Relaxed structures: F-43m CdTe(110) on R-3m KErTe2(10-14)

4 cells of CdTe(110) on 3 of KErTe2(10-14), with [1-10] along [20-2-1]; the film is strained by +3.8% and +1.8% in the plane and −2.2% along its normal. The learned potential PET-MAD placed the film on the substrate, for up to three pairs of terminations. DFT then relaxed up to 6 Å on each side of the interface, with the rest of the substrate held and the rest of the film rigid, and the same atoms of each slab alone.

The interface (40 Cd, 18 Er, 18 K and 76 Te atoms), relaxed in r2SCAN+rVV10:
152
Lattice="0 9.585 0 -13.2855 0 0 0 0 53.76" pbc="T T F"
Te -8.856 1.958 6.861
Te -4.427 1.958 6.861
Te 0.001 1.958 6.861
K -11.068 8.835 6.998
K -6.639 8.835 6.998
K -2.211 8.835 6.998
Te -8.858 6.11 7.255
Te -4.43 6.11 7.255
Te -0.001 6.11 7.255
Er -11.072 3.94 7.376
Er -6.644 3.94 7.376
Er -2.215 3.94 7.376
K -8.857 1.347 10.339
K -4.428 1.347 10.339
K 0 1.347 10.339
Te -11.074 4.013 10.349
Te -6.645 4.013 10.349
Te -2.217 4.013 10.349
Er -8.86 6.192 10.361
Er -4.432 6.192 10.361
Er -0.003 6.192 10.361
Te -11.073 8.303 10.527
Te -6.645 8.303 10.527
Te -2.216 8.303 10.527
Te -8.857 6.12 13.479
Te -4.428 6.12 13.479
Te 0 6.12 13.479
K -11.071 3.447 13.654
K -6.643 3.447 13.654
K -2.214 3.447 13.654
Er -11.071 8.239 13.654
Er -6.643 8.239 13.654
Er -2.214 8.239 13.654
Te -8.857 0.774 13.829
Te -4.428 0.774 13.829
Te 0 0.774 13.829
Te -11.071 8.166 16.723
Te -6.643 8.166 16.723
Te -2.214 8.166 16.723
Er -8.857 0.7 16.898
Er -4.428 0.7 16.898
Er 0 0.7 16.898
K -8.857 5.493 16.898
K -4.428 5.493 16.898
K 0 5.493 16.898
Te -11.071 2.82 17.072
Te -6.643 2.82 17.072
Te -2.214 2.82 17.072
Te -4.455 0.646 19.942
Te -8.834 0.649 19.976
Te -0.002 0.641 19.982
Er -2.225 2.725 20.119
Te -13.27 4.862 20.125
K -11.092 7.597 20.143
K -2.201 7.571 20.108
Er -11.074 2.711 20.151
Er -6.635 2.779 20.203
K -6.631 7.538 20.236
Te -4.432 4.872 20.298
Te -8.87 4.88 20.403
Er -0.077 4.876 23.023
Te -2.156 2.708 23.146
K -4.409 0.035 23.243
Te -11.173 2.737 23.244
Er -4.278 4.864 23.349
K -8.806 0.073 23.369
Te -6.593 2.771 23.372
Er -8.894 4.799 23.446
Te -2.147 6.937 23.435
Te -11.196 6.929 23.505
Te -6.61 6.892 23.86
K -0.111 0.072 24.017
Te -3.651 4.725 26.426
Cd -11.376 7.073 26.42
Cd -5.169 7.166 26.359
Te -3.452 9.476 26.396
Te -9.765 4.718 26.476
Te -10.023 9.569 26.463
Cd -4.838 2.252 26.819
Cd -11.269 2.417 26.86
Te -0.079 7.11 28.509
Te -0.195 2.364 28.6
Cd -1.77 4.795 28.598
Cd -1.746 9.469 28.644
Te -6.851 2.301 28.741
Te -6.776 7.18 28.687
Cd -8.39 9.495 28.707
Cd -8.228 4.777 28.81
Cd -11.708 2.337 30.912
Cd -5.066 2.337 30.912
Te -10.118 4.732 30.91
Te -3.476 4.732 30.91
Cd -11.708 7.129 30.912
Cd -5.066 7.129 30.912
Te -10.118 9.525 30.91
Te -3.476 9.525 30.91
Te -6.797 2.336 33.168
Te -0.154 2.336 33.168
Cd -8.387 4.733 33.169
Cd -1.744 4.733 33.169
Te -6.797 7.129 33.168
Te -0.154 7.129 33.168
Cd -8.387 9.525 33.169
Cd -1.744 9.525 33.169
Cd -11.708 2.337 35.427
Cd -5.066 2.337 35.427
Te -10.118 4.732 35.426
Te -3.476 4.732 35.426
Cd -11.708 7.129 35.427
Cd -5.066 7.129 35.427
Te -10.118 9.525 35.426
Te -3.476 9.525 35.426
Te -6.797 2.336 37.683
Te -0.154 2.336 37.683
Cd -8.387 4.733 37.685
Cd -1.744 4.733 37.685
Te -6.797 7.129 37.683
Te -0.154 7.129 37.683
Cd -8.387 9.525 37.685
Cd -1.744 9.525 37.685
Cd -11.708 2.337 39.943
Cd -5.066 2.337 39.943
Te -10.118 4.732 39.941
Te -3.476 4.732 39.941
Cd -11.708 7.129 39.943
Cd -5.066 7.129 39.943
Te -10.118 9.525 39.941
Te -3.476 9.525 39.941
Te -6.797 2.336 42.199
Te -0.154 2.336 42.199
Cd -8.387 4.733 42.2
Cd -1.744 4.733 42.2
Te -6.797 7.129 42.199
Te -0.154 7.129 42.199
Cd -8.387 9.525 42.2
Cd -1.744 9.525 42.2
Te -10.155 4.745 44.437
Te -3.512 4.745 44.437
Te -10.155 9.538 44.437
Te -3.512 9.538 44.437
Cd -11.741 2.35 44.523
Cd -5.098 2.35 44.523
Cd -11.741 7.143 44.523
Cd -5.098 7.143 44.523
Cd -7.9 4.75 46.097
Cd -1.258 4.75 46.097
Cd -7.9 9.543 46.097
Cd -1.258 9.543 46.097
Te -6.659 2.352 46.861
Te -0.016 2.352 46.861
Te -6.659 7.145 46.861
Te -0.016 7.145 46.861

The strained slab of F-43m CdTe(110) alone (40 Cd and 40 Te atoms), relaxed in r2SCAN+rVV10:
80
Lattice="0 9.585 0 -13.2855 0 0 0 0 34.56" pbc="T T F"
Te -9.996 4.74 6.981
Te -3.345 4.739 6.982
Te -9.997 9.531 6.982
Te -3.345 9.532 6.978
Cd -11.234 2.345 7.742
Cd -4.583 2.344 7.743
Cd -11.234 7.137 7.742
Cd -4.582 7.136 7.744
Cd -8.423 4.736 9.312
Cd -1.779 4.736 9.314
Cd -8.423 9.529 9.312
Cd -1.779 9.529 9.314
Te -6.837 2.339 9.4
Te -0.197 2.338 9.403
Te -6.838 7.131 9.4
Te -0.196 7.132 9.404
Cd -11.713 2.326 11.633
Cd -5.07 2.326 11.633
Te -10.123 4.723 11.632
Te -3.48 4.723 11.632
Cd -11.713 7.119 11.633
Cd -5.07 7.119 11.633
Te -10.123 9.515 11.632
Te -3.48 9.515 11.632
Te -6.801 2.326 13.889
Te -0.159 2.326 13.889
Cd -8.391 4.723 13.891
Cd -1.749 4.723 13.891
Te -6.801 7.119 13.889
Te -0.159 7.119 13.889
Cd -8.391 9.515 13.891
Cd -1.749 9.515 13.891
Cd -11.713 2.326 16.148
Cd -5.07 2.326 16.148
Te -10.123 4.723 16.147
Te -3.48 4.723 16.147
Cd -11.713 7.119 16.148
Cd -5.07 7.119 16.148
Te -10.123 9.515 16.147
Te -3.48 9.515 16.147
Te -6.801 2.326 18.405
Te -0.159 2.326 18.405
Cd -8.391 4.723 18.406
Cd -1.749 4.723 18.406
Te -6.801 7.119 18.405
Te -0.159 7.119 18.405
Cd -8.391 9.515 18.406
Cd -1.749 9.515 18.406
Cd -11.713 2.326 20.664
Cd -5.07 2.326 20.664
Te -10.123 4.723 20.663
Te -3.48 4.723 20.663
Cd -11.713 7.119 20.664
Cd -5.07 7.119 20.664
Te -10.123 9.515 20.663
Te -3.48 9.515 20.663
Te -6.801 2.326 22.92
Te -0.159 2.326 22.92
Cd -8.391 4.723 22.922
Cd -1.749 4.723 22.922
Te -6.801 7.119 22.92
Te -0.159 7.119 22.92
Cd -8.391 9.515 22.922
Cd -1.749 9.515 22.922
Cd -11.745 2.34 25.244
Cd -5.102 2.34 25.244
Te -10.159 4.735 25.159
Te -3.516 4.735 25.159
Cd -11.745 7.133 25.244
Cd -5.102 7.133 25.244
Te -10.159 9.528 25.159
Te -3.516 9.528 25.159
Cd -7.905 4.74 26.819
Cd -1.262 4.74 26.819
Cd -7.905 9.533 26.819
Cd -1.262 9.533 26.819
Te -6.663 2.342 27.582
Te -0.02 2.342 27.582
Te -6.663 7.135 27.582
Te -0.02 7.135 27.582
